Relaxed crystal structures

Ca2Eu2Bi2O (I4/mmm), relaxed in r2SCAN+rVV10:
{"group": "I4/mmm", "cell": {"a": 4.768, "c": 16.84}, "sites": [["Ca", "4c", 0, 0.5, 0], ["Eu", "4e", 0, 0, 0.1636], ["Bi", "4e", 0, 0, 0.3627], ["O", "2a", 0, 0, 0]]}

Eu2CrO4 (I4/mmm), relaxed in r2SCAN+rVV10:
{"group": "I4/mmm", "cell": {"a": 3.797, "c": 12.156}, "sites": [["Cr", "2a", 0, 0, 0], ["O", "4c", 0, 0.5, 0], ["Eu", "4e", 0, 0, 0.3584], ["O", "4e", 0, 0, 0.1672]]}

Eu2GaO4 (I4/mmm), relaxed in r2SCAN+rVV10:
{"group": "I4/mmm", "cell": {"a": 3.793, "c": 12.264}, "sites": [["Ga", "2a", 0, 0, 0], ["O", "4c", 0, 0.5, 0], ["Eu", "4e", 0, 0, 0.3578], ["O", "4e", 0, 0, 0.1686]]}

Eu2TaO2N2 (I4/mmm), relaxed in r2SCAN+rVV10:
{"group": "I4/mmm", "cell": {"a": 4.05, "c": 12.087}, "sites": [["Ta", "2a", 0, 0, 0], ["N", "4c", 0, 0.5, 0], ["Eu", "4e", 0, 0, 0.3619], ["O", "4e", 0, 0, 0.1699]]}

Eu2CoO4 (I4/mmm), relaxed in r2SCAN+rVV10:
{"group": "I4/mmm", "cell": {"a": 3.738, "c": 11.957}, "sites": [["Co", "2a", 0, 0, 0], ["O", "4c", 0, 0.5, 0], ["Eu", "4e", 0, 0, 0.361], ["O", "4e", 0, 0, 0.1644]]}

Eu2NiO4 (I4/mmm), relaxed in r2SCAN+rVV10:
{"group": "I4/mmm", "cell": {"a": 3.724, "c": 12.244}, "sites": [["Ni", "2a", 0, 0, 0], ["O", "4c", 0, 0.5, 0], ["Eu", "4e", 0, 0, 0.36], ["O", "4e", 0, 0, 0.1718]]}

Eu2FeO4 (I4/mmm), relaxed in r2SCAN+rVV10:
{"group": "I4/mmm", "cell": {"a": 3.764, "c": 12.473}, "sites": [["Fe", "2a", 0, 0, 0], ["O", "4c", 0, 0.5, 0], ["Eu", "4e", 0, 0, 0.357], ["O", "4e", 0, 0, 0.1714]]}
